Relaxed point defects in BeZnP4 (P41)

Each is one defect in a periodic cell, named by the atoms that it adds and removes. Nearby atoms may have rearranged, and its site needn't be the most stable one. Unless it was free, the lattice is the bulk crystal's, which may come from another functional.

One P vacancy (Be16P63Zn16, charge +2, atomic moments summing to 0.5 μB), relaxed in r2SCAN:
95
Lattice="9.8654 0 0 0 9.8654 0 0 0 17.75" pbc="T T T"
Be 3.928 4.604 0.672
P 5.798 0.628 0.833
Be 9.013 4.228 0.909
Be 4.111 9.115 0.901
Be 9.123 9.171 0.894
P 0.778 0.901 0.971
P 0.733 5.831 0.975
P 5.666 5.866 0.997
P 2.417 0.031 2.105
P 9.809 2.599 2.138
P 7.231 4.84 2.137
P 2.372 5.003 2.131
P 7.306 9.829 2.103
P 4.841 7.528 2.195
P 9.797 7.533 2.157
P 1.496 3.437 3.406
P 6.431 8.306 3.441
P 1.49 8.358 3.43
Zn 8.093 1.808 3.537
P 6.401 3.41 3.521
Zn 8.094 6.624 3.507
Zn 3.151 6.689 3.569
Zn 2.993 1.66 3.662
Be 0.69 9.025 5.346
P 4.101 0.749 5.45
P 8.958 0.719 5.421
Be 0.7 4.092 5.354
Be 5.589 4.108 5.394
P 8.976 5.658 5.424
Be 5.655 9.013 5.373
P 4.027 5.679 5.455
P 9.829 2.372 6.543
P 4.91 2.393 6.608
P 2.322 4.856 6.615
P 7.27 4.862 6.601
P 4.904 7.317 6.581
P 9.83 7.313 6.553
P 2.344 9.797 6.574
P 7.268 9.789 6.615
P 1.501 1.474 7.846
P 6.456 1.485 7.886
P 1.496 6.424 7.867
P 6.447 6.419 7.874
Zn 3.165 3.161 7.984
Zn 8.129 3.162 7.963
Zn 3.177 8.095 7.967
Zn 8.126 8.087 7.972
Be 0.834 0.684 9.775
Be 5.768 0.689 9.791
Be 0.831 5.631 9.788
Be 5.766 5.626 9.789
P 4.184 4.042 9.875
P 9.124 4.046 9.869
P 4.185 8.977 9.868
P 9.122 8.967 9.872
P 0.073 2.327 11.023
P 5.007 2.331 11.033
P 2.549 4.919 11.007
P 7.484 4.913 11.005
P 0.076 7.263 11.042
P 5.002 7.269 11.038
P 7.485 9.842 11.006
P 2.55 9.851 11.005
P 3.45 1.521 12.306
P 8.382 1.52 12.298
P 8.38 6.449 12.309
P 3.447 6.456 12.31
Zn 1.774 3.189 12.381
Zn 6.71 3.185 12.382
Zn 1.774 8.13 12.387
Zn 6.715 8.123 12.385
Be 4.242 0.847 14.218
Be 9.181 0.861 14.215
Be 4.25 5.768 14.21
Be 9.167 5.78 14.228
P 0.885 4.198 14.288
P 5.836 4.19 14.293
P 0.892 9.136 14.298
P 5.823 9.122 14.311
P 0.043 2.56 15.435
P 4.99 2.552 15.438
P 2.605 5.004 15.446
P 0.034 7.501 15.443
P 4.971 7.47 15.438
P 2.61 0.074 15.46
P 7.528 0.053 15.47
P 7.532 5.009 15.473
P 3.429 3.44 16.711
P 8.369 3.454 16.732
P 3.433 8.376 16.726
Zn 1.76 1.769 16.809
Zn 6.703 1.812 16.846
Zn 1.753 6.698 16.811
Zn 6.692 6.704 16.83
P 8.356 8.378 16.756

One interstitial Be atom (Be17P64Zn16, charge +2), loosely relaxed in r2SCAN:
97
Lattice="9.8654 0 0 0 9.8654 0 0 0 17.75" pbc="T T T"
Be 4.23 4.317 0.824
P 5.672 0.848 0.938
Be 8.988 4.227 0.919
Be 4.094 9.146 0.902
Be 9 9.156 0.882
P 0.687 5.823 0.95
P 5.727 5.874 0.997
P 0.817 0.962 1.052
Be 2.606 2.845 1.303
P 7.303 0.03 2.121
P 4.845 2.575 2.07
P 2.334 4.938 2.074
P 9.785 7.539 2.146
P 9.743 2.616 2.22
P 7.299 4.943 2.165
P 4.869 7.546 2.169
P 2.401 9.839 2.176
P 6.337 3.429 3.447
P 6.421 8.357 3.447
P 1.467 3.415 3.474
Zn 3.209 6.676 3.547
Zn 8.094 6.676 3.538
P 1.47 8.303 3.457
Zn 3.172 1.702 3.556
Zn 8.015 1.733 3.564
P 8.943 0.729 5.441
Be 0.671 4.1 5.438
Be 5.582 4.086 5.392
P 8.964 5.674 5.441
Be 0.669 9.009 5.375
Be 5.621 9.019 5.37
P 4.042 0.744 5.454
P 4.01 5.653 5.457
P 4.884 2.383 6.606
P 9.812 2.364 6.583
P 7.249 4.846 6.597
P 2.312 4.858 6.644
P 4.885 7.306 6.571
P 9.812 7.31 6.594
P 2.317 9.785 6.595
P 7.243 9.782 6.623
P 1.49 1.466 7.873
P 6.425 1.473 7.893
P 1.488 6.423 7.897
P 6.419 6.398 7.869
Zn 3.156 3.15 7.998
Zn 8.094 3.157 7.981
Zn 3.171 8.091 7.974
Zn 8.089 8.082 7.991
Be 0.817 0.666 9.792
Be 5.755 0.673 9.808
Be 0.82 5.611 9.809
Be 5.748 5.598 9.79
P 4.172 4.015 9.892
P 9.108 4.025 9.878
P 9.105 8.949 9.889
P 4.179 8.955 9.877
P 0.063 2.311 11.035
P 2.537 4.892 11.024
P 7.467 4.891 11.014
P 4.994 7.238 11.036
P 2.538 9.822 11.008
P 7.473 9.825 11.026
P 4.992 2.306 11.054
P 0.059 7.243 11.057
P 3.432 1.489 12.316
P 8.379 1.502 12.314
P 3.441 6.431 12.316
P 8.365 6.424 12.318
Zn 1.763 3.157 12.389
Zn 6.698 3.161 12.394
Zn 1.77 8.101 12.393
Zn 6.692 8.091 12.389
Be 4.227 0.81 14.223
Be 9.176 0.829 14.222
Be 9.163 5.75 14.225
Be 4.233 5.758 14.23
P 0.885 4.162 14.304
P 5.82 4.173 14.312
P 0.898 9.122 14.303
P 5.811 9.1 14.296
P 7.528 0.059 15.445
P 4.978 2.52 15.436
P 0.026 7.481 15.427
P 2.604 0.054 15.491
P 0.024 2.54 15.468
P 2.571 5.008 15.468
P 7.53 4.984 15.483
P 4.959 7.469 15.451
P 3.453 3.475 16.732
P 8.361 8.386 16.723
Zn 6.7 1.744 16.806
Zn 1.766 1.768 16.804
P 8.342 3.431 16.763
Zn 1.729 6.707 16.813
Zn 6.702 6.708 16.808
P 3.417 8.355 16.758

One interstitial Be atom (Be17P64Zn16, charge -2), loosely relaxed in r2SCAN:
97
Lattice="9.8654 0 0 0 9.8654 0 0 0 17.75" pbc="T T T"
Be 4.104 4.26 0.904
Be 9.015 4.273 0.886
Be 4.088 9.147 0.912
Be 9.04 9.192 0.914
P 5.688 0.796 0.95
P 0.729 0.89 1.006
P 0.644 5.849 0.962
P 5.657 5.838 0.988
P 2.393 0.006 2.144
P 7.325 0.02 2.129
P 4.814 2.587 2.056
P 9.743 2.619 2.123
P 7.313 4.974 2.106
P 9.761 7.526 2.115
P 2.517 4.923 2.209
P 4.836 7.537 2.18
P 1.487 3.41 3.41
P 6.32 3.46 3.362
P 1.479 8.357 3.436
P 6.412 8.356 3.437
Zn 3.155 1.764 3.524
Zn 8.082 1.765 3.517
Zn 8.093 6.687 3.519
Zn 3.149 6.728 3.579
Be 4.201 4.307 3.71
Be 0.677 4.086 5.327
Be 0.687 9.045 5.339
P 4.043 0.748 5.43
P 8.962 0.768 5.43
P 8.979 5.67 5.418
Be 5.637 9.055 5.364
Be 5.608 4.041 5.484
P 4.025 5.588 5.495
P 4.892 2.371 6.634
P 9.844 2.397 6.574
P 2.306 4.785 6.569
P 7.279 4.835 6.572
P 0.014 7.315 6.56
P 4.989 7.403 6.62
P 2.328 9.778 6.575
P 7.268 9.772 6.592
P 1.508 1.468 7.861
P 6.458 1.459 7.883
Zn 8.105 3.155 7.948
P 1.537 6.403 7.856
P 6.482 6.436 7.864
Zn 3.191 8.084 7.931
Zn 8.152 8.087 7.941
Zn 3.155 3.142 7.982
Be 0.83 0.677 9.776
Be 5.763 0.67 9.78
Be 0.837 5.617 9.769
Be 5.774 5.624 9.76
P 4.177 8.973 9.848
P 4.186 4.039 9.862
P 9.12 4.036 9.856
P 9.124 8.967 9.86
P 0.075 2.324 11.013
P 5.006 2.322 11.021
P 2.54 4.901 11.008
P 7.475 4.898 11.003
P 0.077 7.248 11.017
P 5.006 7.259 11.004
P 2.533 9.83 11.013
P 7.477 9.825 11.007
P 3.445 1.5 12.302
P 8.384 1.503 12.296
P 3.451 6.438 12.297
P 8.377 6.435 12.301
Zn 1.766 3.172 12.389
Zn 6.702 3.17 12.389
Zn 1.768 8.1 12.39
Zn 6.695 8.1 12.387
Be 4.229 0.825 14.227
Be 9.173 0.835 14.216
Be 4.23 5.764 14.223
Be 9.159 5.767 14.229
P 0.882 4.186 14.292
P 5.818 4.18 14.295
P 0.89 9.116 14.293
P 5.817 9.107 14.298
P 7.536 0.074 15.448
P 0.01 2.545 15.447
P 4.934 2.543 15.438
P 0.014 7.479 15.445
P 4.945 7.472 15.449
P 2.589 0.07 15.475
P 2.579 5.019 15.455
P 7.518 5.01 15.467
P 8.332 3.444 16.739
P 3.404 3.46 16.732
P 3.397 8.36 16.742
P 8.348 8.393 16.745
Zn 1.729 1.772 16.849
Zn 6.666 1.756 16.82
Zn 6.684 6.713 16.846
Zn 1.712 6.694 16.851

One interstitial Be atom (Be17P64Zn16, charge +1, atomic moments summing to 0.4 μB), loosely relaxed in r2SCAN:
97
Lattice="9.8654 0 0 0 9.8654 0 0 0 17.75" pbc="T T T"
Be 4.229 4.32 0.845
Be 8.991 4.221 0.921
P 0.692 5.8 0.949
Be 4.09 9.172 0.908
Be 8.998 9.165 0.903
P 0.768 0.914 1.028
P 5.644 0.874 0.981
P 5.725 5.863 1.002
Be 2.682 2.768 1.255
P 7.301 0.033 2.139
P 4.803 2.592 2.103
P 2.347 4.91 2.06
P 9.783 7.522 2.142
P 2.397 0.003 2.162
P 9.734 2.59 2.193
P 7.325 4.952 2.178
P 4.864 7.544 2.156
P 1.46 3.393 3.441
P 1.47 8.302 3.434
P 6.409 8.362 3.446
P 6.412 3.445 3.463
Zn 3.197 6.665 3.521
Zn 8.09 6.697 3.536
Zn 3.167 1.71 3.568
Zn 8.03 1.743 3.57
P 8.957 0.723 5.441
Be 0.674 4.095 5.403
Be 5.614 4.088 5.38
P 4.023 5.649 5.439
P 8.964 5.676 5.435
Be 0.681 9.001 5.364
Be 5.619 9.017 5.373
P 4.041 0.742 5.465
P 4.898 2.382 6.603
P 9.821 2.364 6.577
P 2.319 4.849 6.621
P 7.256 4.852 6.604
P 4.883 7.299 6.574
P 9.821 7.306 6.593
P 2.316 9.778 6.604
P 7.251 9.78 6.62
P 1.494 1.468 7.876
P 6.437 1.473 7.892
P 1.496 6.406 7.889
P 6.425 6.404 7.875
Zn 3.163 3.15 7.986
Zn 8.105 3.157 7.973
Zn 3.169 8.085 7.973
Zn 8.095 8.083 7.984
Be 0.82 0.671 9.792
Be 5.758 0.674 9.802
Be 0.821 5.608 9.804
Be 5.752 5.604 9.791
P 4.173 4.02 9.886
P 9.107 4.023 9.879
P 4.178 8.956 9.875
P 9.107 8.952 9.885
P 0.062 2.31 11.04
P 4.993 2.309 11.049
P 2.538 4.893 11.024
P 7.468 4.891 11.016
P 4.996 7.243 11.038
P 2.54 9.824 11.011
P 7.473 9.824 11.025
P 0.06 7.243 11.053
P 3.436 1.493 12.316
P 8.376 1.5 12.318
P 3.441 6.434 12.314
P 8.366 6.427 12.318
Zn 1.762 3.16 12.396
Zn 6.694 3.162 12.397
Zn 1.766 8.103 12.397
Zn 6.692 8.095 12.396
Be 4.225 0.817 14.23
Be 9.164 0.831 14.233
Be 4.232 5.764 14.229
Be 9.157 5.754 14.23
P 0.876 4.168 14.305
P 5.811 4.172 14.311
P 0.889 9.123 14.304
P 5.81 9.106 14.304
P 4.964 2.526 15.448
P 0.015 7.484 15.434
P 2.597 0.06 15.488
P 7.518 0.069 15.466
P 0.015 2.542 15.463
P 2.571 5.022 15.454
P 7.522 4.987 15.48
P 4.952 7.474 15.456
P 3.433 3.489 16.734
P 8.351 8.387 16.736
Zn 1.751 1.762 16.823
Zn 6.677 1.75 16.844
P 8.334 3.433 16.761
Zn 1.724 6.706 16.82
Zn 6.694 6.706 16.817
P 3.41 8.365 16.761

One interstitial Be atom (Be17P64Zn16, charge -1, atomic moments summing to 0.4 μB), loosely relaxed in r2SCAN:
97
Lattice="9.8654 0 0 0 9.8654 0 0 0 17.75" pbc="T T T"
Be 4.101 4.262 0.905
Be 9.024 4.269 0.892
Be 4.087 9.157 0.912
Be 9.042 9.188 0.914
P 5.691 0.808 0.954
P 0.727 0.894 1.008
P 0.667 5.843 0.977
P 5.66 5.838 0.988
P 2.392 0.016 2.142
P 7.326 0.02 2.129
P 4.814 2.587 2.062
P 9.743 2.617 2.129
P 7.316 4.976 2.107
P 9.769 7.526 2.121
P 2.499 4.931 2.209
P 4.844 7.542 2.168
P 1.489 3.409 3.415
P 6.329 3.461 3.365
P 1.478 8.367 3.434
P 6.416 8.356 3.433
Zn 3.155 1.768 3.522
Zn 8.083 1.76 3.514
Zn 8.094 6.69 3.514
Zn 3.151 6.75 3.553
Be 4.215 4.325 3.687
Be 0.681 4.081 5.327
Be 0.688 9.04 5.338
P 4.042 0.743 5.42
P 8.959 0.76 5.424
P 8.98 5.669 5.411
Be 5.634 9.044 5.353
Be 5.619 4.037 5.463
P 4.022 5.615 5.47
P 4.89 2.363 6.62
P 9.838 2.386 6.57
P 2.31 4.806 6.574
P 7.281 4.84 6.578
P -0.001 7.31 6.556
P 4.962 7.368 6.592
P 2.329 9.784 6.574
P 7.264 9.779 6.593
P 1.505 1.467 7.863
P 6.448 1.46 7.884
P 1.528 6.401 7.855
P 6.465 6.421 7.858
Zn 3.191 8.087 7.929
Zn 8.142 8.087 7.938
Zn 3.158 3.145 7.976
Zn 8.107 3.151 7.951
Be 0.83 0.676 9.778
Be 5.761 0.671 9.786
Be 0.836 5.615 9.772
Be 5.77 5.617 9.763
P 4.182 4.029 9.864
P 9.115 4.029 9.859
P 4.174 8.961 9.854
P 9.118 8.958 9.862
P 0.07 2.317 11.023
P 5 2.314 11.033
P 2.546 4.899 11.007
P 7.478 4.896 11.002
P 0.071 7.245 11.028
P 5.002 7.249 11.017
P 2.543 9.83 11.008
P 7.482 9.825 11.007
P 3.443 1.502 12.311
P 8.382 1.504 12.302
P 3.451 6.437 12.303
P 8.377 6.434 12.304
Zn 1.764 3.174 12.392
Zn 6.7 3.173 12.393
Zn 1.768 8.105 12.393
Zn 6.696 8.103 12.39
Be 4.229 0.827 14.234
Be 9.172 0.835 14.221
Be 4.228 5.765 14.228
Be 9.159 5.769 14.231
P 0.878 4.186 14.293
P 5.814 4.182 14.298
P 0.889 9.118 14.297
P 5.816 9.111 14.298
P 0.018 2.55 15.443
P 4.944 2.548 15.441
P 0.02 7.485 15.443
P 4.951 7.478 15.445
P 2.589 0.069 15.482
P 7.533 0.071 15.454
P 2.58 5.011 15.463
P 7.519 5.004 15.468
P 8.341 3.448 16.74
P 3.408 3.46 16.737
P 3.404 8.364 16.745
P 8.351 8.391 16.744
Zn 6.674 1.761 16.824
Zn 6.682 6.709 16.84
Zn 1.73 1.773 16.853
Zn 1.717 6.693 16.855

One interstitial Zn atom (Be16P64Zn17, charge +2), relaxed in r2SCAN:
97
Lattice="9.8654 0 0 0 9.8654 0 0 0 17.75" pbc="T T T"
Be 4.266 4.327 0.826
Be 9.006 4.247 0.914
Be 8.987 9.142 0.887
Be 4.115 9.166 0.895
P 0.773 0.922 1.038
P 5.697 0.875 0.959
P 0.705 5.845 0.97
P 5.748 5.887 0.997
Zn 2.532 2.749 1.086
P 7.32 0.032 2.129
P 4.894 2.59 2.117
P 2.335 4.975 2.122
P 9.74 2.625 2.22
P 7.327 4.967 2.164
P 4.88 7.56 2.164
P 9.794 7.556 2.159
P 2.403 9.856 2.159
P 6.425 8.369 3.449
P 1.451 3.429 3.507
P 6.389 3.448 3.459
Zn 8.099 6.699 3.548
P 1.48 8.329 3.461
Zn 3.177 1.727 3.569
Zn 8.031 1.733 3.571
Zn 3.217 6.707 3.553
P 8.957 0.737 5.446
Be 0.663 4.112 5.436
Be 5.601 4.098 5.389
P 4.024 5.664 5.45
P 8.967 5.685 5.445
Be 0.678 9.024 5.38
Be 5.627 9.026 5.372
P 4.048 0.741 5.455
P 4.893 2.387 6.592
P 9.818 2.373 6.587
P 2.321 4.863 6.631
P 7.257 4.858 6.603
P 4.893 7.312 6.572
P 9.824 7.319 6.591
P 2.324 9.793 6.6
P 7.253 9.787 6.618
P 1.499 1.477 7.874
P 6.432 1.479 7.882
P 1.499 6.426 7.888
P 6.427 6.41 7.871
Zn 3.168 3.156 7.986
Zn 8.098 3.16 7.977
Zn 3.177 8.094 7.969
Zn 8.098 8.087 7.983
Be 0.827 0.67 9.784
Be 5.762 0.674 9.792
Be 0.83 5.611 9.793
Be 5.758 5.605 9.785
P 4.185 4.022 9.878
P 9.118 4.028 9.868
P 4.188 8.958 9.866
P 9.116 8.955 9.875
P 0.071 2.313 11.025
P 5.003 2.309 11.035
P 2.547 4.895 11.01
P 7.48 4.896 11.003
P 0.068 7.244 11.037
P 5.004 7.244 11.027
P 2.546 9.823 10.997
P 7.48 9.827 11.009
P 3.444 1.493 12.297
P 8.382 1.502 12.298
P 3.449 6.435 12.301
P 8.377 6.431 12.305
Zn 1.774 3.159 12.372
Zn 6.709 3.164 12.371
Zn 1.775 8.096 12.372
Zn 6.706 8.093 12.374
Be 4.251 0.802 14.188
Be 9.173 0.824 14.201
Be 4.244 5.765 14.211
Be 9.171 5.763 14.213
P 0.889 4.177 14.276
P 5.838 4.18 14.287
P 0.899 9.108 14.279
P 5.831 9.098 14.283
P 2.627 0.029 15.441
P 7.537 0.061 15.443
P 5.003 2.512 15.393
P 0.003 2.557 15.423
P 2.576 5.02 15.443
P 0.042 7.478 15.428
P 4.974 7.469 15.438
P 7.538 4.996 15.469
Zn 1.716 1.707 16.696
P 3.498 3.492 16.666
P 3.436 8.36 16.747
P 8.371 8.385 16.717
Zn 6.704 1.753 16.806
P 8.349 3.444 16.752
Zn 1.749 6.706 16.823
Zn 6.709 6.712 16.802

One interstitial Zn atom (Be16P64Zn17, charge -2), relaxed in r2SCAN:
97
Lattice="9.8654 0 0 0 9.8654 0 0 0 17.75" pbc="T T T"
P 1.077 0.028 0.492
Zn 9.375 1.634 0.839
Be 4.092 4.234 0.905
Be 9.006 4.411 0.949
Be 9.004 9.032 0.9
Be 4.157 9.172 0.941
P 5.7 0.885 1.007
P 5.633 5.832 0.981
P 0.778 5.878 1.027
P 7.366 0.055 2.142
P 4.822 2.598 2.145
P 2.429 4.985 2.149
P 7.275 4.989 2.12
P 2.457 9.84 2.14
P 4.885 7.543 2.155
P 9.795 7.496 2.251
P 9.585 3.114 2.522
P 6.339 3.446 3.419
P 6.438 8.35 3.447
Zn 3.096 1.774 3.487
P 1.57 3.529 3.542
Zn 3.208 6.696 3.532
P 1.517 8.335 3.472
Zn 8.036 1.791 3.596
Zn 8.077 6.649 3.569
P 4.036 0.761 5.404
Be 5.624 4.118 5.367
Be 0.762 4.152 5.435
Be 0.716 9.037 5.374
Be 5.638 9.037 5.357
P 8.989 0.763 5.452
P 4.05 5.701 5.462
P 8.998 5.68 5.472
P 0.006 2.399 6.599
P 4.916 2.39 6.564
P 7.275 4.853 6.622
P 4.934 7.337 6.599
P 9.861 7.327 6.606
P 2.353 9.801 6.611
P 7.279 9.786 6.609
P 2.367 4.893 6.671
P 1.546 1.497 7.892
P 6.452 1.484 7.869
P 6.469 6.425 7.892
P 1.547 6.459 7.921
Zn 3.22 3.165 7.985
Zn 8.132 3.157 7.982
Zn 3.218 8.125 7.989
Zn 8.137 8.103 7.984
Be 0.865 0.698 9.8
Be 5.794 0.691 9.79
Be 0.857 5.628 9.8
Be 5.788 5.633 9.801
P 9.146 4.047 9.878
P 4.218 4.06 9.878
P 4.223 8.983 9.891
P 9.155 8.998 9.869
P 0.102 2.335 11.05
P 5.045 2.338 11.018
P 2.566 4.907 11.022
P 7.504 4.914 11.02
P 0.104 7.274 11.013
P 2.572 9.847 11.022
P 7.507 9.848 11.021
P 5.039 7.266 11.051
P 3.502 1.524 12.304
P 8.413 1.513 12.335
P 3.47 6.447 12.322
P 8.428 6.443 12.311
Zn 1.805 3.178 12.42
Zn 6.728 3.182 12.4
Zn 1.783 8.116 12.394
Zn 6.759 8.105 12.4
Be 4.333 0.819 14.184
Be 4.253 5.754 14.245
Be 9.21 5.758 14.228
Be 9.196 0.834 14.281
P 0.926 4.175 14.33
P 5.85 4.17 14.309
P 0.907 9.109 14.307
P 5.894 9.109 14.299
P 2.693 0.073 15.356
P 7.552 5.038 15.415
P 4.968 7.489 15.424
P 7.57 0.06 15.515
P 4.984 2.52 15.456
P 0.036 2.552 15.508
P 2.619 5.013 15.502
P 0.048 7.458 15.458
P 3.441 3.42 16.748
P 8.32 8.295 16.739
P 3.463 8.418 16.719
Zn 1.818 1.715 16.78
P 8.352 3.484 16.798
Zn 6.647 6.651 16.806
Zn 6.74 1.773 16.881
Zn 1.786 6.759 16.866

One interstitial Zn atom (Be16P64Zn17, charge -1, atomic moments summing to 0.4 μB), relaxed in r2SCAN:
97
Lattice="9.8654 0 0 0 9.8654 0 0 0 17.75" pbc="T T T"
P 1.074 0.019 0.474
Zn 9.448 1.647 0.917
Be 4.085 4.243 0.906
Be 9.003 9.027 0.902
Be 4.165 9.175 0.937
P 5.705 0.892 1.007
Be 9.006 4.417 0.953
P 5.624 5.845 0.983
P 0.778 5.883 1.024
P 7.361 0.054 2.147
P 4.818 2.604 2.143
P 2.422 4.99 2.147
P 7.265 4.996 2.117
P 2.449 9.842 2.128
P 4.887 7.554 2.164
P 9.796 7.5 2.25
P 9.561 3.157 2.567
P 6.333 3.451 3.417
Zn 3.093 1.771 3.48
P 1.57 3.532 3.549
Zn 3.203 6.703 3.534
P 1.514 8.341 3.468
P 6.445 8.353 3.453
Zn 8.022 1.793 3.611
Zn 8.083 6.648 3.567
P 4.034 0.761 5.397
Be 5.62 4.121 5.366
Be 0.763 4.154 5.442
Be 0.714 9.04 5.372
Be 5.638 9.041 5.357
P 8.988 0.761 5.454
P 4.048 5.704 5.462
P 8.998 5.678 5.472
P 4.906 2.388 6.557
P 9.861 2.398 6.596
P 7.274 4.862 6.621
P 4.925 7.338 6.594
P 9.852 7.33 6.6
P 2.351 9.809 6.608
P 7.278 9.795 6.613
P 2.368 4.902 6.678
P 1.535 1.494 7.891
P 6.442 1.487 7.869
P 6.459 6.425 7.891
P 1.536 6.464 7.919
Zn 3.215 3.162 7.981
Zn 8.124 3.16 7.979
Zn 3.214 8.131 7.984
Zn 8.13 8.103 7.981
Be 0.866 0.69 9.802
Be 5.795 0.691 9.791
Be 0.857 5.621 9.799
Be 5.791 5.628 9.801
P 4.22 4.046 9.875
P 9.144 4.031 9.88
P 4.221 8.976 9.891
P 9.152 8.978 9.875
P 5.039 2.331 11.026
P 2.576 4.904 11.015
P 7.51 4.906 11.02
P 0.098 7.256 11.028
P 2.581 9.843 11.024
P 7.514 9.842 11.017
P 0.098 2.321 11.053
P 5.032 7.257 11.053
P 3.495 1.523 12.309
P 8.409 1.509 12.335
P 3.469 6.441 12.322
P 8.42 6.439 12.316
Zn 1.801 3.18 12.409
Zn 6.727 3.178 12.399
Zn 1.785 8.11 12.392
Zn 6.752 8.104 12.395
Be 4.331 0.818 14.18
Be 4.256 5.757 14.241
Be 9.208 5.762 14.233
Be 9.198 0.833 14.27
P 0.926 4.182 14.321
P 5.853 4.173 14.309
P 0.909 9.11 14.298
P 5.893 9.113 14.293
P 2.696 0.058 15.351
P 7.556 5.016 15.441
P 4.981 7.491 15.415
P 7.57 0.055 15.508
P 4.997 2.527 15.451
P 0.057 2.553 15.487
P 2.621 5.007 15.5
P 0.055 7.467 15.451
P 3.447 3.426 16.746
P 8.327 8.299 16.735
P 3.475 8.412 16.718
Zn 1.832 1.708 16.764
P 8.382 3.471 16.793
Zn 6.648 6.652 16.811
Zn 6.738 1.77 16.872
Zn 1.79 6.756 16.863

One interstitial P atom (Be16P65Zn16, charge +1), loosely relaxed in r2SCAN:
97
Lattice="9.8654 0 0 0 9.8654 0 0 0 17.75" pbc="T T T"
Be 8.995 4.3 0.847
P 5.666 0.885 0.926
Be 4.024 4.294 0.862
P 5.594 5.902 0.935
Be 4.05 9.217 0.87
Be 8.979 9.227 0.879
P 0.676 0.967 0.965
P 0.693 5.871 0.951
P 4.817 2.6 2.013
P 7.276 5.085 2.023
P 2.321 0.106 2.088
P 7.277 0.07 2.139
P 9.714 2.689 2.138
P 2.324 5.021 2.117
P 4.823 7.61 2.135
P 9.727 7.588 2.106
P 6.324 3.56 3.241
P 1.434 3.441 3.4
Zn 3.015 6.877 3.382
P 6.391 8.372 3.425
P 1.376 8.471 3.369
Zn 3.164 1.793 3.54
Zn 8.101 1.755 3.55
Zn 8.082 6.717 3.517
P 4.462 4.184 4.335
Be 0.692 4.078 5.333
Be 0.68 9.03 5.346
P 4.065 0.686 5.438
P 8.986 5.653 5.399
P 3.816 6.027 5.365
Be 5.655 9.02 5.361
P 8.972 0.745 5.451
Be 6.003 3.558 5.564
P 9.859 2.372 6.583
P 7.371 4.786 6.639
P 2.349 4.854 6.561
P 4.97 7.343 6.602
P 9.855 7.283 6.55
P 7.31 9.711 6.615
P 2.335 9.764 6.583
P 5.009 2.169 6.724
P 1.546 1.474 7.864
Zn 3.257 3.156 7.926
P 6.453 6.322 7.863
P 1.513 6.383 7.863
P 6.53 1.314 8.009
Zn 8.158 3.072 8.036
Zn 8.146 8.011 7.97
Zn 3.182 8.086 7.98
Be 0.85 0.662 9.781
Be 0.846 5.581 9.788
Be 5.775 5.569 9.798
Be 5.793 0.592 9.872
P 4.203 3.999 9.87
P 9.142 4.003 9.897
P 4.192 8.927 9.892
P 9.13 8.931 9.866
P 0.087 2.285 11.044
P 5.015 2.28 11.038
P 2.56 4.87 10.998
P 7.496 4.874 11.014
P 0.085 7.223 11.032
P 5.015 7.212 11.038
P 2.551 9.809 11.017
P 7.513 9.787 11.044
P 3.446 1.493 12.306
P 8.389 1.49 12.313
P 3.446 6.414 12.298
P 8.385 6.423 12.301
Zn 1.774 3.16 12.393
Zn 6.704 3.155 12.396
Zn 1.771 8.087 12.398
Zn 6.706 8.079 12.402
Be 4.219 0.842 14.226
Be 9.168 0.838 14.218
Be 4.224 5.767 14.214
Be 9.155 5.775 14.22
P 0.872 4.201 14.272
P 5.807 4.19 14.284
P 0.877 9.122 14.287
P 5.802 9.13 14.274
P 7.512 0.085 15.435
P 0.006 2.571 15.412
P 4.935 2.565 15.433
P 2.571 5.023 15.441
P 4.93 7.502 15.411
P 9.863 7.501 15.432
P 2.571 0.081 15.464
P 7.504 5.022 15.453
P 3.382 3.471 16.712
P 8.332 3.465 16.712
P 3.395 8.388 16.723
P 8.318 8.409 16.725
Zn 1.711 1.793 16.8
Zn 6.673 1.782 16.787
Zn 1.719 6.716 16.798
Zn 6.648 6.734 16.787
